Relaxed structures from a DFT study of SiMe2Cl2 adsorbed on amorphous Al2O3 with 7.2 OH per nm²

They can include metastable forms and reference structures, such as a clean host or a free molecule. Learned potentials proposed many of the starting structures, and made any amorphous part.

A slab (Al36C2Cl2H20O61Si), relaxed in r2SCAN+rVV10 with the first 52 atoms held:
122
Lattice="10.3634 0 0 -0.0736 10.699 0 0 0 33" pbc="T T F"
H 0.559 4.656 5
H 9.607 0.713 5.199
H 5.632 10.403 5.731
O 0.467 5.129 5.829
O 9.748 10.666 5.761
H 9.216 6.821 6.071
O 5.081 10.394 6.52
H 5.85 3.325 6.611
H 1.074 0.032 6.696
O 8.667 6.339 6.703
O 9.895 2.857 6.856
O 7.309 9.059 6.923
O 7.394 1.112 7.008
O 5.21 2.731 7.013
O 2.407 3.369 7.13
Al 9.449 4.684 7.081
Al 1.776 5.05 7.104
O 2.843 6.349 7.106
Al 8.641 10.293 7.097
O 1.708 0.529 7.281
Al 1.059 2.227 7.485
Al 5.694 1.061 7.626
O 7.882 4.029 7.639
O 9.609 8.793 7.656
Al 5.698 9.097 7.78
Al 8.473 2.212 7.85
Al 8.071 7.673 7.858
O 3.776 9.044 8.201
Al 3.864 3.176 8.336
O 0.419 4.942 8.326
O 9.387 0.712 8.424
Al 3.141 7.388 8.432
O 4.031 1.361 8.509
O 6.329 7.542 8.528
Al 2.936 10.63 8.5
O 5.972 10.427 8.972
Al 6.879 4.149 9.114
O 0.801 2.328 9.245
O 5.134 4.168 9.174
Al 10.305 8.272 9.16
O 1.593 7.613 9.329
O 9.011 7.104 9.36
O 7.605 2.534 9.503
O 2.728 4.054 9.619
Al 0.226 0.58 9.739
O 4.096 6.629 9.674
Al 0.954 4.024 9.782
O 1.936 10.629 9.955
O 7.274 5.504 10.122
Al 5.875 6.843 10.183
O 9.971 9.604 10.252
Al 4.009 4.947 10.604
Al 5.883 10.122 10.643
Al 8.892 5.935 10.699
O 10.051 4.545 10.948
Al 8.018 1.814 11.086
Al 1.987 7.264 11.082
O 9.745 1.319 11.224
O 6.372 8.449 11.192
O 4.385 10.529 11.513
O 6.888 0.555 11.569
O 2.475 5.646 11.567
O 5.233 5.971 11.617
O 0.266 7.417 11.656
Al 2.548 10.388 11.682
O 4.522 3.564 11.768
Al 10.094 9.119 11.896
O 2.73 8.53 12.063
O 7.643 3.116 12.188
O 2.317 1.41 12.343
O 8.609 5.929 12.507
O 0.877 10.218 12.533
Al 0.4 1.197 12.731
Al 3.499 2.585 12.826
Al 6.018 3.322 12.788
Al 9.664 4.355 12.803
Al 7.068 8.505 12.873
O 8.819 8.608 12.96
Al 5.35 0.216 13.055
O 0.298 2.914 13.332
Al 2.263 5.347 13.31
Al 5.13 6.135 13.321
O 5.069 1.897 13.497
O 0.542 5.504 13.53
Al 9.957 7.034 13.454
H 1.24 3.25 13.652
O 2.621 3.731 13.789
O 6.486 7.146 13.806
O 6.646 9.996 13.777
O 6.05 4.713 13.909
O 3.495 6.554 13.877
Al 2.846 8.312 13.933
O 3.955 9.896 13.935
O 9.444 0.916 13.993
Al 7.639 5.634 14.091
O 0.982 8.034 14.165
O 8.65 4.149 14.338
Al 8.04 10.663 14.68
Al 9.144 2.528 14.873
O 8.854 6.741 14.942
H 4.036 9.919 14.908
H 2.838 1.159 15.146
H 0.887 8.245 15.103
O 7.594 1.583 15.333
H 8.569 7.59 15.342
O 2.945 8.53 15.717
O 8.465 9.409 15.804
H 6.883 1.815 15.937
C 2.516 1.07 16.184
H 3.205 7.773 16.241
H 2.194 0.036 16.345
H 1.668 1.744 16.344
O 10.089 2.635 16.314
H 10.293 3.525 16.604
H 8.872 9.644 16.639
Cl 4.837 3.21 16.817
Cl 5.291 10.674 17.129
Si 3.894 1.438 17.334
C 3.419 1.517 19.116
H 2.678 2.304 19.268
H 2.979 0.566 19.424
H 4.283 1.722 19.748

A slab (Al36C2Cl2H20O61Si), relaxed in r2SCAN+rVV10 with the first 52 atoms held:
122
Lattice="10.3634 0 0 -0.0736 10.699 0 0 0 33" pbc="T T F"
H 0.559 4.656 5
H 9.607 0.713 5.199
H 5.632 10.403 5.731
O 0.467 5.129 5.829
O 9.748 10.666 5.761
H 9.216 6.821 6.071
O 5.081 10.394 6.52
H 5.85 3.325 6.611
H 1.074 0.032 6.696
O 8.667 6.339 6.703
O 9.895 2.857 6.856
O 7.309 9.059 6.923
O 7.394 1.112 7.008
O 5.21 2.731 7.013
O 2.407 3.369 7.13
Al 9.449 4.684 7.081
Al 1.776 5.05 7.104
O 2.843 6.349 7.106
Al 8.641 10.293 7.097
O 1.708 0.529 7.281
Al 1.059 2.227 7.485
Al 5.694 1.061 7.626
O 7.882 4.029 7.639
O 9.609 8.793 7.656
Al 5.698 9.097 7.78
Al 8.473 2.212 7.85
Al 8.071 7.673 7.858
O 3.776 9.044 8.201
Al 3.864 3.176 8.336
O 0.419 4.942 8.326
O 9.387 0.712 8.424
Al 3.141 7.388 8.432
O 4.031 1.361 8.509
O 6.329 7.542 8.528
Al 2.936 10.63 8.5
O 5.972 10.427 8.972
Al 6.879 4.149 9.114
O 0.801 2.328 9.245
O 5.134 4.168 9.174
Al 10.305 8.272 9.16
O 1.593 7.613 9.329
O 9.011 7.104 9.36
O 7.605 2.534 9.503
O 2.728 4.054 9.619
Al 0.226 0.58 9.739
O 4.096 6.629 9.674
Al 0.954 4.024 9.782
O 1.936 10.629 9.955
O 7.274 5.504 10.122
Al 5.875 6.843 10.183
O 9.971 9.604 10.252
Al 4.009 4.947 10.604
Al 5.886 10.12 10.641
Al 8.892 5.934 10.701
O 10.053 4.547 10.951
Al 8.015 1.816 11.087
Al 1.988 7.265 11.084
O 9.741 1.32 11.217
O 6.374 8.45 11.194
O 4.387 10.532 11.498
O 6.885 0.554 11.576
O 2.478 5.649 11.571
O 5.234 5.973 11.621
O 4.53 3.561 11.749
O 0.267 7.421 11.665
Al 2.55 10.39 11.686
Al 10.093 9.122 11.897
O 2.733 8.533 12.063
O 7.641 3.12 12.183
O 2.309 1.418 12.317
O 8.612 5.927 12.512
O 0.876 10.221 12.537
Al 0.397 1.201 12.719
Al 3.497 2.584 12.796
Al 6.017 3.335 12.778
Al 9.671 4.358 12.807
Al 7.065 8.507 12.876
Al 5.349 0.232 13.038
O 8.816 8.616 12.964
O 0.304 2.914 13.327
Al 2.268 5.353 13.318
Al 5.13 6.141 13.326
O 5.071 1.911 13.488
O 0.547 5.507 13.535
Al 9.96 7.036 13.462
H 1.248 3.247 13.639
O 2.633 3.73 13.766
O 6.489 7.146 13.809
O 6.624 9.996 13.787
O 6.048 4.715 13.911
O 3.494 6.569 13.878
Al 2.849 8.331 13.934
O 3.897 9.974 13.906
O 9.42 0.92 13.963
Al 7.641 5.629 14.097
O 0.988 8.037 14.179
O 8.654 4.139 14.344
Al 8.037 10.661 14.67
Al 9.155 2.518 14.876
O 8.856 6.739 14.944
H 3.913 10.039 14.878
H 0.861 8.31 15.097
H 8.569 7.585 15.348
O 7.606 1.568 15.369
H 3.489 1.688 15.419
O 3.003 8.6 15.701
O 8.466 9.412 15.798
H 6.904 1.844 15.965
H 1.882 1.578 16.19
O 10.153 2.553 16.281
H 3.117 7.834 16.265
C 2.963 1.562 16.365
H 0.175 3.398 16.519
H 8.922 9.649 16.607
H 3.237 0.597 16.799
Cl 2.544 4.718 16.956
Cl 5.474 3.226 17.419
Si 3.413 2.923 17.514
C 2.96 2.621 19.277
H 1.879 2.484 19.352
H 3.45 1.718 19.645
H 3.249 3.459 19.912

A slab (Al36C2Cl2H20O61Si), relaxed in r2SCAN+rVV10 with the first 52 atoms held:
122
Lattice="10.3634 0 0 -0.0736 10.699 0 0 0 33" pbc="T T F"
H 0.559 4.656 5
H 9.607 0.713 5.199
H 5.632 10.403 5.731
O 0.467 5.129 5.829
O 9.748 10.666 5.761
H 9.216 6.821 6.071
O 5.081 10.394 6.52
H 5.85 3.325 6.611
H 1.074 0.032 6.696
O 8.667 6.339 6.703
O 9.895 2.857 6.856
O 7.309 9.059 6.923
O 7.394 1.112 7.008
O 5.21 2.731 7.013
O 2.407 3.369 7.13
Al 9.449 4.684 7.081
Al 1.776 5.05 7.104
O 2.843 6.349 7.106
Al 8.641 10.293 7.097
O 1.708 0.529 7.281
Al 1.059 2.227 7.485
Al 5.694 1.061 7.626
O 7.882 4.029 7.639
O 9.609 8.793 7.656
Al 5.698 9.097 7.78
Al 8.473 2.212 7.85
Al 8.071 7.673 7.858
O 3.776 9.044 8.201
Al 3.864 3.176 8.336
O 0.419 4.942 8.326
O 9.387 0.712 8.424
Al 3.141 7.388 8.432
O 4.031 1.361 8.509
O 6.329 7.542 8.528
Al 2.936 10.63 8.5
O 5.972 10.427 8.972
Al 6.879 4.149 9.114
O 0.801 2.328 9.245
O 5.134 4.168 9.174
Al 10.305 8.272 9.16
O 1.593 7.613 9.329
O 9.011 7.104 9.36
O 7.605 2.534 9.503
O 2.728 4.054 9.619
Al 0.226 0.58 9.739
O 4.096 6.629 9.674
Al 0.954 4.024 9.782
O 1.936 10.629 9.955
O 7.274 5.504 10.122
Al 5.875 6.843 10.183
O 9.971 9.604 10.252
Al 4.009 4.947 10.604
Al 5.887 10.12 10.641
Al 8.892 5.934 10.701
O 10.053 4.547 10.95
Al 8.016 1.816 11.087
Al 1.989 7.265 11.084
O 9.742 1.321 11.217
O 6.374 8.45 11.194
O 4.387 10.532 11.499
O 6.886 0.554 11.575
O 2.478 5.648 11.572
O 5.233 5.973 11.621
O 4.53 3.56 11.749
O 0.268 7.421 11.665
Al 2.55 10.39 11.686
Al 10.093 9.122 11.897
O 2.733 8.532 12.063
O 7.642 3.12 12.183
O 2.309 1.418 12.317
O 8.612 5.927 12.512
O 0.877 10.22 12.536
Al 0.397 1.2 12.719
Al 3.497 2.585 12.796
Al 6.018 3.334 12.778
Al 9.671 4.358 12.807
Al 7.065 8.507 12.876
Al 5.347 0.232 13.039
O 8.816 8.617 12.964
O 0.304 2.914 13.327
Al 2.269 5.353 13.319
Al 5.13 6.141 13.326
O 5.071 1.911 13.489
O 0.547 5.507 13.535
Al 9.961 7.036 13.462
H 1.247 3.247 13.64
O 2.634 3.729 13.768
O 6.489 7.147 13.809
O 6.623 9.996 13.786
O 6.048 4.715 13.909
O 3.495 6.569 13.877
Al 2.849 8.331 13.935
O 3.894 9.977 13.908
O 9.421 0.918 13.963
Al 7.641 5.629 14.097
O 0.988 8.037 14.18
O 8.654 4.139 14.344
Al 8.036 10.661 14.668
Al 9.156 2.518 14.874
O 8.856 6.74 14.944
H 3.909 10.04 14.88
H 0.863 8.306 15.098
H 8.568 7.585 15.347
O 7.604 1.569 15.364
H 3.458 1.708 15.438
O 3.005 8.598 15.701
O 8.464 9.413 15.799
H 6.898 1.851 15.952
H 1.886 1.593 16.272
O 10.151 2.549 16.281
H 3.119 7.832 16.264
C 2.972 1.601 16.407
H 0.172 3.393 16.523
H 8.927 9.651 16.603
H 3.282 0.652 16.856
Cl 2.498 4.759 16.946
Cl 5.488 3.355 17.303
Si 3.444 3.001 17.502
C 3.087 2.733 19.293
H 2.015 2.569 19.429
H 3.62 1.853 19.658
H 3.385 3.595 19.89

A slab (Al36C2Cl2H20O61Si), relaxed in r2SCAN+rVV10 with the first 52 atoms held:
122
Lattice="10.3634 0 0 -0.0736 10.699 0 0 0 33" pbc="T T F"
H 0.559 4.656 5
H 9.607 0.713 5.199
H 5.632 10.403 5.731
O 0.467 5.129 5.829
O 9.748 10.666 5.761
H 9.216 6.821 6.071
O 5.081 10.394 6.52
H 5.85 3.325 6.611
H 1.074 0.032 6.696
O 8.667 6.339 6.703
O 9.895 2.857 6.856
O 7.309 9.059 6.923
O 7.394 1.112 7.008
O 5.21 2.731 7.013
O 2.407 3.369 7.13
Al 9.449 4.684 7.081
Al 1.776 5.05 7.104
O 2.843 6.349 7.106
Al 8.641 10.293 7.097
O 1.708 0.529 7.281
Al 1.059 2.227 7.485
Al 5.694 1.061 7.626
O 7.882 4.029 7.639
O 9.609 8.793 7.656
Al 5.698 9.097 7.78
Al 8.473 2.212 7.85
Al 8.071 7.673 7.858
O 3.776 9.044 8.201
Al 3.864 3.176 8.336
O 0.419 4.942 8.326
O 9.387 0.712 8.424
Al 3.141 7.388 8.432
O 4.031 1.361 8.509
O 6.329 7.542 8.528
Al 2.936 10.63 8.5
O 5.972 10.427 8.972
Al 6.879 4.149 9.114
O 0.801 2.328 9.245
O 5.134 4.168 9.174
Al 10.305 8.272 9.16
O 1.593 7.613 9.329
O 9.011 7.104 9.36
O 7.605 2.534 9.503
O 2.728 4.054 9.619
Al 0.226 0.58 9.739
O 4.096 6.629 9.674
Al 0.954 4.024 9.782
O 1.936 10.629 9.955
O 7.274 5.504 10.122
Al 5.875 6.843 10.183
O 9.971 9.604 10.252
Al 4.009 4.947 10.604
Al 5.887 10.121 10.642
Al 8.892 5.934 10.701
O 10.054 4.547 10.95
Al 8.016 1.816 11.087
Al 1.989 7.265 11.084
O 9.742 1.321 11.217
O 6.374 8.45 11.194
O 4.387 10.533 11.5
O 6.886 0.555 11.576
O 2.478 5.648 11.572
O 5.233 5.973 11.62
O 4.53 3.56 11.749
O 0.269 7.421 11.665
Al 2.55 10.39 11.686
Al 10.093 9.122 11.897
O 2.734 8.533 12.063
O 7.643 3.12 12.183
O 2.309 1.419 12.317
O 8.613 5.927 12.512
O 0.877 10.221 12.536
Al 0.398 1.2 12.719
Al 3.498 2.585 12.796
Al 6.019 3.335 12.777
Al 9.671 4.359 12.807
Al 7.065 8.508 12.876
Al 5.347 0.232 13.04
O 8.816 8.617 12.964
O 0.304 2.914 13.327
Al 2.269 5.353 13.32
Al 5.131 6.142 13.325
O 5.071 1.912 13.49
O 0.548 5.507 13.535
Al 9.962 7.036 13.462
H 1.247 3.247 13.64
O 2.635 3.73 13.768
O 6.49 7.147 13.809
O 6.623 9.996 13.787
O 6.05 4.716 13.907
O 3.496 6.569 13.877
Al 2.85 8.331 13.935
O 3.894 9.979 13.909
O 9.422 0.918 13.963
Al 7.641 5.63 14.097
O 0.989 8.037 14.18
O 8.655 4.14 14.344
Al 8.037 10.662 14.669
Al 9.159 2.518 14.873
O 8.857 6.74 14.944
H 3.909 10.04 14.882
H 0.866 8.303 15.1
H 8.568 7.586 15.347
O 7.606 1.571 15.363
H 3.454 1.736 15.46
O 3.005 8.597 15.701
O 8.462 9.414 15.799
H 6.898 1.858 15.946
H 1.907 1.62 16.335
O 10.155 2.551 16.279
H 3.124 7.831 16.263
C 2.996 1.643 16.444
H 0.173 3.396 16.521
H 8.932 9.651 16.6
H 3.328 0.707 16.903
Cl 2.491 4.802 16.933
Cl 5.514 3.447 17.231
Si 3.482 3.071 17.496
C 3.185 2.84 19.303
H 2.122 2.665 19.48
H 3.745 1.978 19.673
H 3.49 3.721 19.868

A slab (Al36C2Cl2H20O61Si), relaxed in r2SCAN+rVV10 with the first 52 atoms held:
122
Lattice="10.3634 0 0 -0.0736 10.699 0 0 0 33" pbc="T T F"
H 0.559 4.656 5
H 9.607 0.713 5.199
H 5.632 10.403 5.731
O 0.467 5.129 5.829
O 9.748 10.666 5.761
H 9.216 6.821 6.071
O 5.081 10.394 6.52
H 5.85 3.325 6.611
H 1.074 0.032 6.696
O 8.667 6.339 6.703
O 9.895 2.857 6.856
O 7.309 9.059 6.923
O 7.394 1.112 7.008
O 5.21 2.731 7.013
O 2.407 3.369 7.13
Al 9.449 4.684 7.081
Al 1.776 5.05 7.104
O 2.843 6.349 7.106
Al 8.641 10.293 7.097
O 1.708 0.529 7.281
Al 1.059 2.227 7.485
Al 5.694 1.061 7.626
O 7.882 4.029 7.639
O 9.609 8.793 7.656
Al 5.698 9.097 7.78
Al 8.473 2.212 7.85
Al 8.071 7.673 7.858
O 3.776 9.044 8.201
Al 3.864 3.176 8.336
O 0.419 4.942 8.326
O 9.387 0.712 8.424
Al 3.141 7.388 8.432
O 4.031 1.361 8.509
O 6.329 7.542 8.528
Al 2.936 10.63 8.5
O 5.972 10.427 8.972
Al 6.879 4.149 9.114
O 0.801 2.328 9.245
O 5.134 4.168 9.174
Al 10.305 8.272 9.16
O 1.593 7.613 9.329
O 9.011 7.104 9.36
O 7.605 2.534 9.503
O 2.728 4.054 9.619
Al 0.226 0.58 9.739
O 4.096 6.629 9.674
Al 0.954 4.024 9.782
O 1.936 10.629 9.955
O 7.274 5.504 10.122
Al 5.875 6.843 10.183
O 9.971 9.604 10.252
Al 4.009 4.947 10.604
Al 5.896 10.12 10.644
Al 8.89 5.928 10.701
O 10.065 4.557 10.956
Al 8.017 1.819 11.089
Al 1.992 7.265 11.084
O 9.747 1.325 11.211
O 6.386 8.441 11.186
O 4.39 10.515 11.512
O 6.905 0.548 11.558
O 2.486 5.654 11.582
O 5.236 5.972 11.618
O 0.279 7.435 11.678
Al 2.546 10.404 11.684
O 4.517 3.565 11.763
Al 10.094 9.131 11.893
O 2.727 8.545 12.062
O 7.624 3.122 12.176
O 2.315 1.418 12.329
O 8.627 5.933 12.514
O 0.868 10.229 12.557
Al 0.383 1.217 12.723
Al 3.497 2.586 12.829
Al 6.008 3.323 12.78
Al 9.703 4.375 12.823
Al 7.078 8.498 12.864
O 8.835 8.623 12.982
Al 5.323 0.21 13.059
O 0.331 2.932 13.305
Al 2.288 5.36 13.335
Al 5.141 6.142 13.32
O 5.065 1.893 13.483
O 0.57 5.545 13.548
Al 9.973 7.054 13.475
H 1.262 3.251 13.645
O 6.613 9.978 13.749
O 2.654 3.747 13.797
O 6.501 7.142 13.803
O 9.376 0.946 13.932
O 6.049 4.713 13.911
O 3.506 6.618 13.857
Al 2.858 8.344 13.912
O 3.85 9.924 13.963
Al 7.649 5.623 14.09
O 8.662 4.134 14.339
O 1.015 8.093 14.255
Al 8.014 10.652 14.651
Al 9.104 2.506 14.911
O 8.86 6.741 14.942
H 0.652 8.76 14.854
H 4.038 10.222 14.901
H 8.565 7.599 15.32
O 7.57 1.531 15.382
O 8.589 9.395 15.716
O 3.089 8.358 15.874
H 6.835 1.642 15.994
H 3.787 9.036 16.212
O 10.116 2.49 16.288
H 0.268 3.255 16.538
Cl 2.3 5.522 16.618
H 8.451 9.527 16.657
Cl 4.909 10.488 16.655
H 0.036 7.791 16.889
Si 2.464 7.499 17.188
C 0.78 8.117 17.616
H 0.77 9.208 17.673
H 4.672 7.265 18.234
C 3.695 7.632 18.551
H 0.486 7.721 18.591
H 3.813 8.674 18.856
H 3.368 7.045 19.411

A slab (Al36C2Cl2H20O61Si), relaxed in r2SCAN+rVV10 with the first 52 atoms held:
122
Lattice="10.3634 0 0 -0.0736 10.699 0 0 0 33" pbc="T T F"
H 0.559 4.656 5
H 9.607 0.713 5.199
H 5.632 10.403 5.731
O 0.467 5.129 5.829
O 9.748 10.666 5.761
H 9.216 6.821 6.071
O 5.081 10.394 6.52
H 5.85 3.325 6.611
H 1.074 0.032 6.696
O 8.667 6.339 6.703
O 9.895 2.857 6.856
O 7.309 9.059 6.923
O 7.394 1.112 7.008
O 5.21 2.731 7.013
O 2.407 3.369 7.13
Al 9.449 4.684 7.081
Al 1.776 5.05 7.104
O 2.843 6.349 7.106
Al 8.641 10.293 7.097
O 1.708 0.529 7.281
Al 1.059 2.227 7.485
Al 5.694 1.061 7.626
O 7.882 4.029 7.639
O 9.609 8.793 7.656
Al 5.698 9.097 7.78
Al 8.473 2.212 7.85
Al 8.071 7.673 7.858
O 3.776 9.044 8.201
Al 3.864 3.176 8.336
O 0.419 4.942 8.326
O 9.387 0.712 8.424
Al 3.141 7.388 8.432
O 4.031 1.361 8.509
O 6.329 7.542 8.528
Al 2.936 10.63 8.5
O 5.972 10.427 8.972
Al 6.879 4.149 9.114
O 0.801 2.328 9.245
O 5.134 4.168 9.174
Al 10.305 8.272 9.16
O 1.593 7.613 9.329
O 9.011 7.104 9.36
O 7.605 2.534 9.503
O 2.728 4.054 9.619
Al 0.226 0.58 9.739
O 4.096 6.629 9.674
Al 0.954 4.024 9.782
O 1.936 10.629 9.955
O 7.274 5.504 10.122
Al 5.875 6.843 10.183
O 9.971 9.604 10.252
Al 4.009 4.947 10.604
Al 5.899 10.12 10.643
Al 8.888 5.926 10.7
O 10.061 4.555 10.953
Al 8.02 1.819 11.088
Al 1.995 7.268 11.083
O 9.749 1.327 11.211
O 6.386 8.441 11.186
O 4.394 10.52 11.504
O 6.906 0.548 11.563
O 2.489 5.657 11.584
O 5.235 5.975 11.618
O 0.287 7.444 11.688
Al 2.553 10.412 11.688
O 4.518 3.57 11.765
Al 10.095 9.14 11.898
O 2.739 8.541 12.06
O 7.632 3.127 12.172
O 2.318 1.43 12.329
O 8.623 5.934 12.511
O 0.878 10.235 12.544
Al 0.387 1.216 12.724
Al 3.499 2.595 12.838
Al 6.014 3.325 12.776
Al 9.688 4.365 12.818
Al 7.076 8.497 12.864
O 8.83 8.63 12.98
Al 5.33 0.217 13.052
O 0.329 2.93 13.311
Al 2.278 5.361 13.333
Al 5.143 6.139 13.318
O 5.073 1.899 13.48
O 0.559 5.53 13.535
Al 9.98 7.054 13.468
H 1.251 3.252 13.652
O 2.663 3.758 13.813
O 6.498 7.142 13.806
O 6.606 9.973 13.757
O 9.371 0.944 13.925
O 6.052 4.712 13.91
O 3.508 6.605 13.879
Al 2.867 8.349 13.902
O 3.826 9.955 13.937
Al 7.653 5.627 14.094
O 1.039 8.084 14.233
O 8.655 4.129 14.341
Al 8.025 10.635 14.648
Al 9.092 2.498 14.915
O 8.87 6.745 14.935
H 3.968 10.297 14.868
H 0.767 8.437 15.09
H 8.591 7.596 15.338
O 7.567 1.51 15.386
O 8.562 9.379 15.733
O 3.145 8.363 15.855
H 6.818 1.623 15.98
H 4.76 5.439 16.137
H 3.659 9.189 16.207
O 10.085 2.475 16.305
H 0.338 3.175 16.511
Cl 1.625 5.927 16.696
H 5.633 6.891 16.694
H 8.526 9.565 16.673
Cl 4.704 10.674 16.653
C 4.807 6.206 16.911
Si 3.234 7.165 17.045
H 5.019 5.708 17.859
C 3.018 8.016 18.663
H 2.09 8.588 18.687
H 3.844 8.712 18.828
H 2.999 7.292 19.479

A slab (Al36C2Cl2H20O61Si), relaxed in r2SCAN+rVV10 with the first 52 atoms held:
122
Lattice="10.3634 0 0 -0.0736 10.699 0 0 0 33" pbc="T T F"
H 0.559 4.656 5
H 9.607 0.713 5.199
H 5.632 10.403 5.731
O 0.467 5.129 5.829
O 9.748 10.666 5.761
H 9.216 6.821 6.071
O 5.081 10.394 6.52
H 5.85 3.325 6.611
H 1.074 0.032 6.696
O 8.667 6.339 6.703
O 9.895 2.857 6.856
O 7.309 9.059 6.923
O 7.394 1.112 7.008
O 5.21 2.731 7.013
O 2.407 3.369 7.13
Al 9.449 4.684 7.081
Al 1.776 5.05 7.104
O 2.843 6.349 7.106
Al 8.641 10.293 7.097
O 1.708 0.529 7.281
Al 1.059 2.227 7.485
Al 5.694 1.061 7.626
O 7.882 4.029 7.639
O 9.609 8.793 7.656
Al 5.698 9.097 7.78
Al 8.473 2.212 7.85
Al 8.071 7.673 7.858
O 3.776 9.044 8.201
Al 3.864 3.176 8.336
O 0.419 4.942 8.326
O 9.387 0.712 8.424
Al 3.141 7.388 8.432
O 4.031 1.361 8.509
O 6.329 7.542 8.528
Al 2.936 10.63 8.5
O 5.972 10.427 8.972
Al 6.879 4.149 9.114
O 0.801 2.328 9.245
O 5.134 4.168 9.174
Al 10.305 8.272 9.16
O 1.593 7.613 9.329
O 9.011 7.104 9.36
O 7.605 2.534 9.503
O 2.728 4.054 9.619
Al 0.226 0.58 9.739
O 4.096 6.629 9.674
Al 0.954 4.024 9.782
O 1.936 10.629 9.955
O 7.274 5.504 10.122
Al 5.875 6.843 10.183
O 9.971 9.604 10.252
Al 4.009 4.947 10.604
Al 8.889 5.936 10.704
Al 5.923 10.133 10.658
O 10.065 4.559 10.965
Al 8.047 1.81 11.081
Al 1.971 7.256 11.073
O 9.785 1.349 11.213
O 6.361 8.43 11.188
O 7.039 0.471 11.532
O 2.472 5.646 11.571
O 5.226 5.962 11.615
O 4.413 10.513 11.552
O 0.259 7.434 11.672
Al 2.545 10.392 11.695
O 4.51 3.556 11.774
Al 10.069 9.134 11.891
O 2.74 8.513 12.046
O 7.608 3.098 12.176
O 2.307 1.419 12.334
O 8.616 5.94 12.516
O 0.868 10.215 12.536
Al 0.395 1.204 12.736
Al 3.476 2.595 12.835
Al 6.003 3.298 12.792
Al 9.694 4.385 12.826
Al 7.045 8.514 12.86
O 8.798 8.636 12.969
Al 5.191 0.172 13.167
O 0.311 2.927 13.348
Al 2.264 5.344 13.307
Al 5.129 6.126 13.312
O 5.028 1.881 13.514
Al 9.949 7.069 13.484
O 0.559 5.556 13.552
H 1.224 3.245 13.709
O 2.651 3.755 13.821
O 6.473 7.146 13.796
O 6.524 9.973 13.798
O 9.349 0.949 13.906
O 6.037 4.704 13.911
O 3.484 6.579 13.875
Al 2.802 8.301 13.887
O 3.65 9.999 13.959
Al 7.635 5.629 14.091
O 0.979 8.101 14.225
O 8.648 4.148 14.327
Al 7.979 10.687 14.626
H 3.182 10.481 14.691
H 0.718 8.859 14.786
Al 9.132 2.526 14.878
O 8.832 6.757 14.944
O 7.528 1.595 15.319
H 8.543 7.601 15.351
O 3.111 8.263 15.814
O 8.436 9.456 15.761
Cl 1.628 0.002 15.964
H 6.988 1.765 16.091
H 2.138 5 16.074
H 5.047 5.531 16.136
H 2.654 9.085 16.173
O 10.061 2.656 16.301
H 9.143 9.676 16.375
H 0.323 1.967 16.537
H 0.956 6.218 16.573
H 5.708 7.109 16.644
C 1.921 5.769 16.819
C 4.979 6.33 16.878
Si 3.267 7.02 16.959
H 1.808 5.25 17.773
H 5.241 5.9 17.847
Cl 3.055 8.055 18.727
